Relaxed structures from a DFT study of H at the coincidence interface of Ir(111) with N-terminated TiN(111)

They can include metastable forms and reference structures, such as a clean host or a free molecule. Learned potentials proposed many of the starting structures, and made any amorphous part.

A periodic cell (HIr92N52Ti39), relaxed in r2SCAN with the first 42 atoms held:
184
Lattice="10.8748 0 0 -5.4374 9.4178 0 0.0246 1.0838 21.7513" pbc="T T T"
Ti 7.55 0.943 17.796
Ti -0.409 1.743 17.827
Ti 2.505 2.425 17.762
Ti 5.468 3.04 17.786
Ti 0.479 4.67 17.812
Ti 3.389 5.272 17.8
Ti 1.255 7.512 17.805
Ti 4.16 8.182 17.803
Ti -3.866 8.955 17.81
Ti -0.899 9.644 17.826
Ti 8.428 3.881 17.874
Ti 6.262 5.952 17.871
Ti -1.74 6.808 17.893
N 5.825 1.366 18.747
N 0.884 2.955 18.691
N 3.794 3.553 18.684
N -2.586 10.158 18.69
N 8.801 2.199 18.814
N 6.695 4.219 18.769
N -1.159 5.136 18.775
N 1.765 5.807 18.752
N 4.616 6.474 18.802
N -3.465 7.292 18.777
N -0.461 7.974 18.8
N 5.375 9.483 18.754
N 2.506 8.688 18.97
Ir 9.23 3.09 20.644
Ir 5.172 5.687 20.643
Ir -1.414 7.909 20.645
Ir 1.109 3.146 20.675
Ir 3.842 3.274 20.67
Ir 6.533 3.368 20.664
Ir -0.319 5.431 20.665
Ir 2.393 5.567 20.666
Ir 1.184 7.924 20.712
Ir 3.858 7.929 20.713
Ir 6.763 7.881 20.669
Ir 2.51 10.25 20.707
Ir 5.287 10.157 20.667
Ir -2.848 10.258 20.674
Ir -0.138 10.369 20.663
Ir 7.953 5.562 20.823
Ir -0.237 1.306 1.113
Ir 2.485 1.337 1.102
Ir 7.884 1.315 1.107
Ir 5.179 1.365 1.11
Ir 1.104 3.656 1.111
Ir 3.818 3.7 1.116
Ir 6.518 3.715 1.149
Ir -0.208 6.021 1.111
Ir 2.48 6.023 1.14
Ir 5.211 6.069 1.111
Ir -4.267 8.395 1.113
Ir -1.566 8.406 1.119
Ir 1.119 8.402 1.138
Ir 3.861 8.389 1.134
Ir -1.609 3.641 1.15
Ir -2.904 6.059 1.157
Ir 3.825 0.546 3.333
Ir 6.554 0.542 3.321
Ir 9.272 0.536 3.326
Ir 1.114 0.551 3.33
Ir -0.251 2.894 3.33
Ir 2.467 2.901 3.347
Ir 5.196 2.891 3.349
Ir 7.91 2.885 3.34
Ir 6.562 5.245 3.343
Ir 1.121 5.256 3.325
Ir 3.846 5.262 3.34
Ir 2.489 7.606 3.328
Ir 5.209 7.609 3.319
Ir -1.598 5.239 3.37
Ir -2.962 7.608 3.362
Ir -0.227 7.613 3.353
Ir -1.6 6.815 5.54
Ir 1.123 2.117 5.573
Ir 3.817 2.109 5.562
Ir 6.532 2.105 5.571
Ir 9.271 2.103 5.56
Ir 7.919 4.448 5.572
Ir -0.224 4.465 5.562
Ir 2.482 4.473 5.555
Ir 5.197 4.454 5.561
Ir 1.124 6.825 5.562
Ir 3.843 6.808 5.573
Ir 6.555 6.803 5.562
Ir -2.978 9.176 5.562
Ir -0.265 9.181 5.56
Ir 2.471 9.174 5.56
Ir 5.186 9.169 5.554
Ir -0.263 1.334 7.775
Ir 2.428 1.339 7.809
Ir 5.112 1.339 7.791
Ir 7.892 1.3 7.775
Ir -1.572 3.647 7.775
Ir 6.552 3.63 7.799
Ir 1.169 3.724 7.791
Ir 3.83 3.676 7.78
Ir -2.948 5.993 7.767
Ir 5.207 5.96 7.787
Ir -0.234 6.057 7.762
Ir 2.505 6.053 7.796
Ir -4.37 8.363 7.77
Ir -1.652 8.376 7.764
Ir 1.103 8.426 7.769
Ir 3.844 8.387 7.774
H 3.847 3.668 9.368
Ir 6.365 0.729 9.937
Ir 8.144 2.693 9.941
Ir 0.004 2.916 9.93
Ir 6.694 5.055 9.941
Ir -1.507 5.201 9.931
Ir 1.178 5.448 9.932
Ir 5.077 7.332 9.946
Ir -3.065 7.506 9.934
Ir -0.292 7.699 9.928
Ir 2.487 7.884 9.933
Ir -4.632 9.812 9.943
Ir -1.858 9.898 9.942
N 3.009 0.731 11.823
N 5.918 1.427 11.769
N 8.766 2.168 11.769
N 0.805 2.902 11.774
N 3.788 3.635 11.834
N 6.687 4.415 11.818
N 1.663 5.758 11.826
N 4.639 6.581 11.761
N 2.568 8.686 11.762
N 5.457 9.474 11.757
N -1.279 5.096 11.907
N -3.299 7.289 11.902
N -0.378 7.936 11.903
Ti 1.3 1.213 12.713
Ti 4.255 1.986 12.659
Ti 7.118 2.702 12.72
Ti 2.131 4.052 12.665
Ti 4.979 4.872 12.669
Ti 2.94 7.003 12.723
Ti -0.853 3.364 12.753
Ti 7.932 5.597 12.817
Ti 0.021 6.24 12.81
Ti 5.868 7.787 12.754
Ti -2.022 8.47 12.804
Ti 0.903 9.175 12.75
Ti 3.782 9.921 12.786
N 7.543 0.961 14.077
N -0.416 1.71 14.074
N 2.514 2.423 14.071
N 5.464 3.136 14.076
N 8.367 3.869 14.115
N 0.42 4.591 14.117
N 3.37 5.325 14.07
N 6.282 6.052 14.12
N -1.666 6.77 14.149
N 1.281 7.486 14.105
N 4.203 8.221 14.073
N -3.757 8.954 14.106
N -0.814 9.662 14.107
Ti 3.792 3.632 15.237
Ti 5.874 1.402 15.269
Ti 8.757 2.168 15.299
Ti 0.814 2.918 15.254
Ti 6.695 4.339 15.304
Ti -1.261 5.083 15.332
Ti 1.726 5.806 15.286
Ti 4.63 6.555 15.283
Ti -3.351 7.266 15.328
Ti -0.38 7.949 15.325
Ti 2.536 8.684 15.291
Ti 5.417 9.456 15.284
Ti -2.499 10.148 15.265
N 1.25 1.222 16.446
N 4.189 1.924 16.436
N 2.116 4.112 16.439
N 7.119 2.64 16.487
N -0.833 3.39 16.483
N 5.029 4.824 16.466
N 7.945 5.558 16.528
N 0.025 6.289 16.498
N 2.94 7.007 16.499
N 5.84 7.739 16.492
N -2.092 8.457 16.486
N 0.852 9.17 16.503
N 3.763 9.904 16.504

A slab (HIr93N52Ti39), relaxed in r2SCAN with the first 42 atoms held:
185
Lattice="10.8748 0 0 -5.4374 9.4178 0 0 0 32.82" pbc="T T F"
Ti 7.55 0.943 12.436
Ti 2.505 2.425 12.401
Ti 5.468 3.04 12.425
Ti 3.389 5.272 12.439
Ti 1.255 7.512 12.445
Ti 4.16 8.182 12.442
Ti -3.866 8.955 12.449
Ti 4.538 0.226 12.466
Ti -0.409 1.743 12.467
Ti 8.428 3.881 12.514
Ti 0.479 4.67 12.451
Ti 6.262 5.952 12.511
Ti -1.74 6.808 12.533
N 2.851 0.74 13.329
N 0.884 2.955 13.33
N 3.794 3.553 13.324
N 10.812 0.065 13.394
N 5.825 1.366 13.387
N 6.695 4.219 13.409
N -1.159 5.136 13.415
N 1.765 5.807 13.392
N 4.616 6.474 13.442
N -3.465 7.292 13.416
N -0.461 7.974 13.44
N 8.801 2.199 13.454
N 2.506 8.688 13.609
Ir -0.15 0.739 15.307
Ir 2.589 0.84 15.314
Ir 7.947 0.832 15.347
Ir 5.299 0.951 15.302
Ir -1.645 3.09 15.284
Ir 1.109 3.146 15.314
Ir 3.842 3.274 15.309
Ir 6.533 3.368 15.304
Ir -0.319 5.431 15.304
Ir 2.393 5.567 15.305
Ir 5.172 5.687 15.282
Ir -4.112 7.881 15.308
Ir -1.414 7.909 15.284
Ir 1.184 7.924 15.351
Ir 3.858 7.929 15.352
Ir -2.922 5.562 15.462
H -1.267 5.08 5.444
N 2.928 0.706 6.5
N 5.862 1.45 6.505
N 8.793 2.179 6.517
N 0.816 2.892 6.507
N 3.756 3.619 6.497
N 6.698 4.359 6.519
N -1.259 5.071 6.465
N 1.659 5.803 6.512
N 4.602 6.517 6.509
N -3.35 7.222 6.521
N -0.411 7.95 6.518
N 2.509 8.691 6.505
N 5.435 9.411 6.506
Ti 1.259 1.192 7.249
Ti 4.179 1.925 7.239
Ti 2.088 4.098 7.247
Ti 9.199 0.472 7.261
Ti 7.102 2.657 7.266
Ti -0.828 3.314 7.314
Ti 5.003 4.829 7.259
Ti -2.993 5.568 7.326
Ti 0.05 6.314 7.319
Ti 2.938 7.007 7.261
Ti 5.849 7.731 7.269
Ti -2.088 8.441 7.267
Ti 0.843 9.18 7.26
N 4.593 0.231 8.775
N 7.526 0.962 8.779
N -0.423 1.697 8.767
N 2.507 2.412 8.767
N 5.446 3.136 8.777
N 8.373 3.876 8.795
N 0.4 4.593 8.781
N 3.35 5.303 8.77
N 6.285 6.029 8.788
N -1.678 6.747 8.8
N 1.248 7.479 8.774
N 4.18 8.205 8.775
N -3.765 8.925 8.781
Ti 10.833 0.035 9.913
Ti 2.918 0.708 9.876
Ti 5.847 1.398 9.903
Ti 8.746 2.162 9.939
Ti 0.828 2.917 9.899
Ti 3.786 3.618 9.868
Ti 6.699 4.324 9.939
Ti -1.252 5.078 9.929
Ti 1.717 5.802 9.919
Ti 4.624 6.541 9.927
Ti -3.36 7.25 9.943
Ti -0.409 7.943 9.949
Ti 2.505 8.678 9.92
N 9.195 0.478 11.138
N 1.239 1.211 11.083
N 4.181 1.914 11.076
N 7.114 2.633 11.126
N -0.839 3.382 11.121
N 2.103 4.106 11.081
N 5.025 4.822 11.108
N 0.014 6.288 11.132
N 2.933 7.007 11.136
N 5.836 7.729 11.126
N -2.101 8.448 11.119
N 0.84 9.166 11.138
N -2.931 5.552 11.162
Ir 1.195 0.067 17.503
Ir 3.901 0.079 17.518
Ir 6.59 0.082 17.528
Ir 9.327 0.065 17.527
Ir -0.204 2.394 17.505
Ir 2.517 2.421 17.496
Ir 7.919 2.41 17.498
Ir 5.213 2.456 17.503
Ir -1.57 4.728 17.542
Ir 1.135 4.745 17.504
Ir 3.849 4.79 17.509
Ir 6.552 4.806 17.538
Ir -2.876 7.148 17.547
Ir -0.175 7.114 17.514
Ir 2.507 7.117 17.531
Ir 5.239 7.162 17.5
Ir 1.156 1.637 19.725
Ir 3.873 1.646 19.742
Ir 6.591 1.645 19.716
Ir 9.309 1.633 19.722
Ir -0.21 3.986 19.728
Ir 2.51 3.987 19.735
Ir 5.235 3.996 19.744
Ir 7.948 3.988 19.732
Ir -1.568 6.343 19.748
Ir 1.159 6.338 19.734
Ir 6.588 6.345 19.732
Ir 3.872 6.35 19.734
Ir -2.92 8.693 19.741
Ir -0.189 8.707 19.741
Ir 2.519 8.698 19.721
Ir 5.239 8.7 19.714
Ir -4.277 7.92 21.948
Ir -0.209 0.852 21.95
Ir 2.512 0.86 21.963
Ir 5.243 0.852 21.958
Ir 7.955 0.852 21.954
Ir -1.569 3.202 21.957
Ir 1.163 3.204 21.956
Ir 3.874 3.2 21.972
Ir 6.58 3.211 21.953
Ir -0.2 5.549 21.963
Ir -2.922 5.56 21.962
Ir 2.514 5.568 21.967
Ir 5.236 5.563 21.972
Ir -1.564 7.91 21.977
Ir 1.165 7.92 21.963
Ir 3.878 7.908 21.953
Ir 1.133 0.065 24.147
Ir 3.891 0.069 24.145
Ir 1.175 4.784 24.148
Ir -2.926 7.13 24.139
Ir -0.191 7.14 24.143
Ir 6.608 0.077 24.161
Ir 9.313 0.072 24.175
Ir -0.237 2.404 24.189
Ir 2.531 2.43 24.16
Ir 7.952 2.42 24.18
Ir 5.229 2.465 24.197
Ir -1.579 4.757 24.153
Ir 3.88 4.78 24.199
Ir 6.541 4.772 24.198
Ir 2.55 7.107 24.193
Ir 5.207 7.092 24.191
Ir 1.175 1.6 26.3
Ir 3.846 1.604 26.306
Ir 6.617 1.667 26.286
Ir 2.385 3.916 26.294
Ir -0.227 4.027 26.299
Ir 7.924 3.958 26.29
Ir -1.549 6.345 26.325
Ir 1.113 6.337 26.303
Ir 6.708 6.416 26.293
Ir -2.914 8.71 26.328
Ir -0.167 8.719 26.328
Ir 2.555 8.705 26.286
Ir 5.191 8.694 26.289

A slab (HIr93N52Ti39), relaxed in r2SCAN with the first 42 atoms held:
185
Lattice="10.8748 0 0 -5.4374 9.4178 0 0 0 32.82" pbc="T T F"
Ti 7.55 0.943 12.436
Ti 2.505 2.425 12.401
Ti 5.468 3.04 12.425
Ti 3.389 5.272 12.439
Ti 1.255 7.512 12.445
Ti 4.16 8.182 12.442
Ti -3.866 8.955 12.449
Ti 4.538 0.226 12.466
Ti -0.409 1.743 12.467
Ti 8.428 3.881 12.514
Ti 0.479 4.67 12.451
Ti 6.262 5.952 12.511
Ti -1.74 6.808 12.533
N 2.851 0.74 13.329
N 0.884 2.955 13.33
N 3.794 3.553 13.324
N 10.812 0.065 13.394
N 5.825 1.366 13.387
N 6.695 4.219 13.409
N -1.159 5.136 13.415
N 1.765 5.807 13.392
N 4.616 6.474 13.442
N -3.465 7.292 13.416
N -0.461 7.974 13.44
N 8.801 2.199 13.454
N 2.506 8.688 13.609
Ir -0.15 0.739 15.307
Ir 2.589 0.84 15.314
Ir 7.947 0.832 15.347
Ir 5.299 0.951 15.302
Ir -1.645 3.09 15.284
Ir 1.109 3.146 15.314
Ir 3.842 3.274 15.309
Ir 6.533 3.368 15.304
Ir -0.319 5.431 15.304
Ir 2.393 5.567 15.305
Ir 5.172 5.687 15.282
Ir -4.112 7.881 15.308
Ir -1.414 7.909 15.284
Ir 1.184 7.924 15.351
Ir 3.858 7.929 15.352
Ir -2.922 5.562 15.462
N 2.925 0.716 6.504
N 5.857 1.442 6.509
N 8.781 2.174 6.516
N 0.832 2.898 6.504
N 3.768 3.619 6.501
N 6.696 4.344 6.516
N -1.258 5.071 6.519
N 1.672 5.795 6.51
N 4.605 6.518 6.514
N -3.347 7.238 6.519
N -0.422 7.961 6.517
N 2.509 8.69 6.512
N 5.435 9.413 6.512
Ti 1.253 1.207 7.239
Ti 4.18 1.926 7.235
Ti 2.093 4.101 7.236
Ti 5.021 4.828 7.249
Ti 2.932 7 7.25
Ti 9.198 0.483 7.252
Ti 7.104 2.654 7.256
Ti -0.841 3.379 7.256
Ti -2.928 5.551 7.268
Ti 0.001 6.269 7.261
Ti 5.859 7.729 7.259
Ti -2.091 8.445 7.256
Ti 0.834 9.168 7.252
N 4.594 0.233 8.787
N 7.529 0.962 8.792
N -0.42 1.693 8.787
N 2.508 2.411 8.778
N 5.444 3.137 8.788
N 8.367 3.868 8.808
N 0.41 4.591 8.793
N 3.35 5.306 8.783
N 6.28 6.03 8.807
N -1.681 6.755 8.812
N 1.252 7.483 8.794
N 4.181 8.206 8.792
N -3.766 8.923 8.794
Ti 10.839 0.026 9.909
Ti 2.919 0.706 9.874
Ti 5.849 1.399 9.902
Ti 8.75 2.167 9.926
Ti 0.819 2.911 9.877
Ti 3.782 3.62 9.865
Ti 6.695 4.333 9.918
Ti -1.253 5.077 9.928
Ti 1.712 5.805 9.905
Ti 4.616 6.544 9.922
Ti -3.357 7.244 9.927
Ti -0.401 7.939 9.931
Ti 2.511 8.685 9.914
N 9.194 0.479 11.139
N 1.239 1.211 11.084
N 4.182 1.914 11.078
N 7.115 2.635 11.124
N -0.839 3.384 11.119
N 2.102 4.109 11.08
N 5.027 4.821 11.108
N 0.012 6.288 11.13
N 2.932 7.006 11.136
N 5.837 7.729 11.127
N -2.101 8.445 11.119
N 0.84 9.166 11.138
N -2.93 5.551 11.16
Ir 1.196 0.068 17.504
Ir 3.901 0.079 17.518
Ir 6.59 0.082 17.528
Ir 9.327 0.065 17.527
Ir -0.204 2.396 17.505
Ir 2.517 2.421 17.496
Ir 7.92 2.411 17.499
Ir 5.213 2.456 17.503
Ir -1.571 4.731 17.544
Ir 1.136 4.746 17.505
Ir 3.849 4.79 17.509
Ir 6.552 4.806 17.539
Ir -2.875 7.147 17.547
Ir -0.174 7.114 17.513
Ir 2.508 7.117 17.531
Ir 5.239 7.162 17.501
Ir 1.157 1.637 19.727
Ir 3.872 1.646 19.743
Ir 6.591 1.645 19.716
Ir 9.31 1.633 19.722
Ir -0.209 3.985 19.728
Ir 2.51 3.987 19.737
Ir 5.234 3.996 19.745
Ir 7.947 3.987 19.732
Ir -1.568 6.343 19.748
Ir 1.16 6.338 19.735
Ir 6.587 6.345 19.732
Ir 3.872 6.35 19.734
Ir -2.921 8.695 19.742
Ir -0.189 8.708 19.742
Ir 2.519 8.698 19.721
Ir 5.238 8.7 19.714
Ir -0.209 0.852 21.95
Ir -4.278 7.921 21.947
Ir 5.242 0.849 21.958
Ir 2.512 0.859 21.967
Ir 7.956 0.851 21.953
Ir -1.569 3.203 21.955
Ir 1.162 3.206 21.959
Ir 3.873 3.198 21.973
Ir 6.58 3.21 21.955
Ir -2.924 5.56 21.963
Ir -0.205 5.551 21.956
Ir 2.513 5.567 21.969
Ir 5.235 5.563 21.973
Ir -1.564 7.904 21.969
Ir 1.163 7.918 21.963
Ir 3.877 7.907 21.954
Ir 1.136 0.068 24.149
Ir -2.923 7.134 24.138
Ir -0.19 7.144 24.145
Ir 3.893 0.078 24.151
Ir 6.608 0.079 24.16
Ir 9.314 0.071 24.172
Ir -0.235 2.406 24.187
Ir 2.532 2.432 24.164
Ir 7.956 2.42 24.177
Ir 5.234 2.463 24.192
Ir -1.575 4.76 24.151
Ir 1.18 4.784 24.152
Ir 3.881 4.78 24.192
Ir 6.544 4.773 24.197
Ir 2.549 7.107 24.195
Ir 5.207 7.092 24.192
Ir 1.152 1.594 26.299
Ir 3.852 1.607 26.339
Ir 6.641 1.665 26.286
Ir 2.381 3.918 26.317
Ir -0.234 4.031 26.299
Ir 7.92 3.953 26.29
Ir -1.552 6.345 26.323
Ir 1.109 6.338 26.306
Ir 6.707 6.411 26.291
Ir -2.918 8.705 26.327
Ir -0.162 8.725 26.325
Ir 2.559 8.707 26.286
Ir 5.188 8.694 26.29
H 3.736 3.152 27.221

A slab (HIr93N52Ti39), relaxed in r2SCAN with the first 42 atoms held:
185
Lattice="10.8748 0 0 -5.4374 9.4178 0 0 0 32.82" pbc="T T F"
Ti 7.55 0.943 12.436
Ti 2.505 2.425 12.401
Ti 5.468 3.04 12.425
Ti 3.389 5.272 12.439
Ti 1.255 7.512 12.445
Ti 4.16 8.182 12.442
Ti -3.866 8.955 12.449
Ti 4.538 0.226 12.466
Ti -0.409 1.743 12.467
Ti 8.428 3.881 12.514
Ti 0.479 4.67 12.451
Ti 6.262 5.952 12.511
Ti -1.74 6.808 12.533
N 2.851 0.74 13.329
N 0.884 2.955 13.33
N 3.794 3.553 13.324
N 10.812 0.065 13.394
N 5.825 1.366 13.387
N 6.695 4.219 13.409
N -1.159 5.136 13.415
N 1.765 5.807 13.392
N 4.616 6.474 13.442
N -3.465 7.292 13.416
N -0.461 7.974 13.44
N 8.801 2.199 13.454
N 2.506 8.688 13.609
Ir -0.15 0.739 15.307
Ir 2.589 0.84 15.314
Ir 7.947 0.832 15.347
Ir 5.299 0.951 15.302
Ir -1.645 3.09 15.284
Ir 1.109 3.146 15.314
Ir 3.842 3.274 15.309
Ir 6.533 3.368 15.304
Ir -0.319 5.431 15.304
Ir 2.393 5.567 15.305
Ir 5.172 5.687 15.282
Ir -4.112 7.881 15.308
Ir -1.414 7.909 15.284
Ir 1.184 7.924 15.351
Ir 3.858 7.929 15.352
Ir -2.922 5.562 15.462
N 2.925 0.715 6.504
N 5.857 1.442 6.509
N 8.78 2.173 6.516
N 0.831 2.898 6.504
N 3.767 3.619 6.501
N 6.696 4.344 6.516
N -1.258 5.071 6.519
N 1.671 5.795 6.51
N 4.605 6.517 6.514
N -3.348 7.237 6.519
N -0.422 7.96 6.517
N 2.508 8.69 6.512
N 5.434 9.413 6.512
Ti 1.253 1.207 7.239
Ti 4.18 1.926 7.234
Ti 2.092 4.101 7.236
Ti 5.021 4.828 7.249
Ti 2.931 7 7.25
Ti 9.198 0.482 7.252
Ti 7.103 2.653 7.256
Ti -0.842 3.379 7.256
Ti -2.929 5.551 7.268
Ti 0 6.269 7.261
Ti 5.859 7.729 7.259
Ti -2.092 8.445 7.256
Ti 0.834 9.167 7.251
N 4.594 0.233 8.787
N 7.529 0.961 8.792
N -0.42 1.693 8.787
N 2.508 2.41 8.778
N 5.444 3.137 8.788
N 8.366 3.868 8.808
N 0.41 4.591 8.793
N 3.35 5.306 8.782
N 6.28 6.029 8.807
N -1.682 6.755 8.812
N 1.252 7.483 8.794
N 4.181 8.206 8.792
N -3.767 8.923 8.794
Ti 10.839 0.026 9.909
Ti 2.919 0.705 9.874
Ti 5.848 1.399 9.902
Ti 8.75 2.166 9.927
Ti 0.819 2.911 9.877
Ti 3.781 3.62 9.864
Ti 6.695 4.334 9.918
Ti -1.253 5.077 9.928
Ti 1.712 5.805 9.905
Ti 4.616 6.544 9.922
Ti -3.357 7.244 9.927
Ti -0.402 7.939 9.931
Ti 2.51 8.685 9.913
N 9.194 0.479 11.139
N 1.239 1.211 11.084
N 4.182 1.914 11.078
N 7.115 2.634 11.124
N -0.84 3.384 11.118
N 2.102 4.109 11.08
N 5.027 4.821 11.108
N 0.012 6.287 11.13
N 2.932 7.006 11.136
N 5.836 7.729 11.127
N -2.101 8.445 11.119
N 0.84 9.166 11.138
N -2.93 5.551 11.16
Ir 1.193 0.066 17.503
Ir 3.899 0.079 17.52
Ir 6.589 0.081 17.527
Ir 9.325 0.064 17.526
Ir -0.205 2.393 17.504
Ir 2.515 2.421 17.496
Ir 7.917 2.409 17.498
Ir 5.211 2.455 17.503
Ir -1.572 4.726 17.541
Ir 1.134 4.745 17.504
Ir 3.847 4.789 17.512
Ir 6.55 4.805 17.538
Ir -2.877 7.148 17.545
Ir -0.176 7.112 17.516
Ir 2.506 7.116 17.532
Ir 5.236 7.161 17.501
Ir 1.153 1.635 19.724
Ir 3.87 1.644 19.741
Ir 6.589 1.645 19.715
Ir 9.307 1.631 19.722
Ir -0.212 3.984 19.727
Ir 2.508 3.986 19.74
Ir 5.232 3.996 19.747
Ir 7.945 3.987 19.732
Ir -1.571 6.34 19.747
Ir 1.155 6.337 19.733
Ir 3.87 6.348 19.737
Ir 6.586 6.344 19.731
Ir -2.924 8.691 19.74
Ir -0.191 8.706 19.741
Ir 2.517 8.697 19.72
Ir 5.236 8.698 19.714
Ir -0.214 0.851 21.95
Ir -4.28 7.919 21.944
Ir 5.24 0.849 21.954
Ir 7.952 0.85 21.951
Ir 2.508 0.859 21.962
Ir -1.572 3.198 21.956
Ir 1.16 3.203 21.958
Ir 3.87 3.196 21.977
Ir 6.574 3.21 21.955
Ir -0.203 5.545 21.961
Ir -2.924 5.558 21.958
Ir 2.508 5.566 21.971
Ir 5.228 5.559 21.986
Ir -1.567 7.908 21.974
Ir 1.16 7.919 21.959
Ir 3.875 7.903 21.954
Ir 1.128 0.065 24.148
Ir 3.886 0.065 24.141
Ir 1.168 4.781 24.148
Ir -2.928 7.129 24.135
Ir -0.197 7.138 24.138
Ir 6.604 0.074 24.159
Ir 9.308 0.071 24.176
Ir -0.241 2.401 24.194
Ir 2.525 2.425 24.161
Ir 7.95 2.416 24.181
Ir 5.232 2.451 24.192
Ir -1.581 4.753 24.154
Ir 3.896 4.79 24.239
Ir 6.551 4.769 24.193
Ir 2.54 7.117 24.187
Ir 5.21 7.101 24.187
H 3.881 4.782 26.043
Ir 1.166 1.59 26.306
Ir 3.842 1.588 26.306
Ir 6.614 1.665 26.288
Ir 2.368 3.906 26.296
Ir -0.241 4.024 26.306
Ir 7.913 3.956 26.291
Ir -1.551 6.34 26.323
Ir 1.098 6.341 26.303
Ir 6.708 6.416 26.292
Ir -2.919 8.711 26.326
Ir -0.173 8.715 26.327
Ir 2.551 8.703 26.287
Ir 5.184 8.685 26.29

A slab (HIr92N52Ti39), relaxed in r2SCAN with the first 42 atoms held:
184
Lattice="10.8748 0 0 -5.4374 9.4178 0 0 0 32.82" pbc="T T F"
Ti 7.55 0.943 12.436
Ti 2.505 2.425 12.401
Ti 5.468 3.04 12.425
Ti 3.389 5.272 12.439
Ti 1.255 7.512 12.445
Ti 4.16 8.182 12.442
Ti -3.866 8.955 12.449
Ti 4.538 0.226 12.466
Ti -0.409 1.743 12.467
Ti 8.428 3.881 12.514
Ti 0.479 4.67 12.451
Ti 6.262 5.952 12.511
Ti -1.74 6.808 12.533
N 2.851 0.74 13.329
N 0.884 2.955 13.33
N 3.794 3.553 13.324
N 10.812 0.065 13.394
N 5.825 1.366 13.387
N 6.695 4.219 13.409
N -1.159 5.136 13.415
N 1.765 5.807 13.392
N 4.616 6.474 13.442
N -3.465 7.292 13.416
N -0.461 7.974 13.44
N 8.801 2.199 13.454
N 2.506 8.688 13.609
Ir -0.15 0.739 15.307
Ir 2.589 0.84 15.314
Ir 7.947 0.832 15.347
Ir 5.299 0.951 15.302
Ir -1.645 3.09 15.284
Ir 1.109 3.146 15.314
Ir 3.842 3.274 15.309
Ir 6.533 3.368 15.304
Ir -0.319 5.431 15.304
Ir 2.393 5.567 15.305
Ir 5.172 5.687 15.282
Ir -4.112 7.881 15.308
Ir -1.414 7.909 15.284
Ir 1.184 7.924 15.351
Ir 3.858 7.929 15.352
Ir -2.922 5.562 15.462
N 2.924 0.715 6.504
N 5.857 1.442 6.509
N 8.78 2.173 6.516
N 0.831 2.898 6.504
N 3.767 3.619 6.501
N 6.696 4.344 6.516
N -1.259 5.071 6.519
N 1.671 5.795 6.51
N 4.605 6.517 6.514
N -3.348 7.238 6.519
N -0.422 7.961 6.517
N 2.508 8.69 6.512
N 5.434 9.413 6.512
Ti 1.253 1.207 7.239
Ti 4.18 1.926 7.235
Ti 2.092 4.101 7.236
Ti 5.02 4.828 7.25
Ti 2.931 7 7.25
Ti 9.197 0.482 7.252
Ti 7.103 2.654 7.256
Ti -0.842 3.379 7.256
Ti -2.929 5.551 7.268
Ti 0 6.269 7.261
Ti 5.859 7.729 7.259
Ti -2.092 8.445 7.257
Ti 0.834 9.167 7.252
N 4.594 0.233 8.787
N 7.529 0.961 8.792
N -0.42 1.693 8.787
N 2.507 2.411 8.778
N 5.444 3.137 8.788
N 8.366 3.868 8.808
N 0.41 4.591 8.793
N 3.349 5.306 8.782
N 6.28 6.03 8.807
N -1.682 6.755 8.812
N 1.251 7.483 8.793
N 4.181 8.206 8.792
N -3.767 8.923 8.794
Ti 10.838 0.027 9.908
Ti 2.919 0.706 9.874
Ti 5.848 1.399 9.902
Ti 8.749 2.167 9.927
Ti 0.818 2.911 9.877
Ti 3.781 3.62 9.865
Ti 6.695 4.333 9.918
Ti -1.254 5.077 9.928
Ti 1.711 5.805 9.905
Ti 4.615 6.544 9.922
Ti -3.357 7.244 9.927
Ti -0.402 7.939 9.931
Ti 2.51 8.686 9.914
N 9.194 0.479 11.139
N 1.239 1.211 11.084
N 4.182 1.914 11.078
N 7.115 2.635 11.124
N -0.84 3.385 11.119
N 2.101 4.109 11.08
N 5.026 4.822 11.108
N 0.012 6.288 11.13
N 2.932 7.006 11.136
N 5.836 7.729 11.126
N -2.102 8.445 11.119
N 0.84 9.166 11.138
N -2.93 5.551 11.16
Ir 1.195 0.067 17.503
Ir 3.901 0.077 17.517
Ir 6.59 0.082 17.527
Ir 9.327 0.065 17.526
Ir -0.204 2.394 17.504
Ir 2.516 2.42 17.494
Ir 7.919 2.41 17.498
Ir 5.213 2.456 17.501
Ir -1.571 4.727 17.543
Ir 1.134 4.745 17.502
Ir 3.85 4.791 17.506
Ir 6.555 4.809 17.543
Ir -0.177 7.114 17.514
Ir 2.507 7.117 17.53
Ir 5.242 7.162 17.504
Ir -2.871 7.15 17.554
Ir 1.156 1.641 19.724
Ir 3.873 1.649 19.739
Ir 6.591 1.644 19.714
Ir 9.31 1.633 19.723
Ir -0.207 3.983 19.726
Ir 2.511 3.988 19.738
Ir 5.233 3.995 19.741
Ir 7.949 3.984 19.732
Ir 1.161 6.337 19.731
Ir 6.583 6.341 19.746
Ir 3.87 6.351 19.73
Ir -2.923 8.702 19.747
Ir -0.192 8.705 19.739
Ir 2.518 8.699 19.719
Ir 5.236 8.703 19.715
Ir -1.561 6.336 19.757
Ir -4.278 7.918 21.944
Ir 5.238 0.848 21.951
Ir -0.206 0.856 21.953
Ir 2.512 0.855 21.956
Ir 7.957 0.853 21.952
Ir -1.565 3.203 21.96
Ir 1.165 3.206 21.961
Ir 3.87 3.195 21.968
Ir 6.582 3.209 21.954
Ir -0.204 5.55 21.957
Ir -2.924 5.56 21.959
Ir 2.509 5.567 21.963
Ir 5.242 5.567 21.968
Ir -1.562 7.912 21.991
Ir 1.16 7.918 21.956
Ir 3.877 7.911 21.954
Ir 1.141 0.086 24.147
Ir 3.875 0.078 24.138
Ir 6.609 0.078 24.142
Ir 3.879 4.779 24.135
Ir -2.931 7.128 24.141
Ir -0.193 7.122 24.135
Ir 9.315 0.073 24.17
Ir -0.196 2.426 24.198
Ir 7.954 2.42 24.175
Ir 2.536 2.472 24.208
Ir 5.212 2.47 24.196
Ir -1.559 4.752 24.153
Ir 1.208 4.77 24.192
Ir 6.544 4.771 24.195
Ir 2.548 7.091 24.192
Ir 5.208 7.096 24.188
Ir 3.891 1.514 26.296
Ir 1.156 1.626 26.314
Ir 6.621 1.67 26.278
Ir -0.212 4.001 26.312
Ir 7.923 3.956 26.28
Ir -1.561 6.331 26.318
Ir 1.058 6.42 26.293
Ir 6.698 6.411 26.288
Ir -2.933 8.709 26.32
Ir -0.177 8.714 26.319
Ir 2.56 8.707 26.278
Ir 5.188 8.698 26.279
H 0.76 2.973 27.396
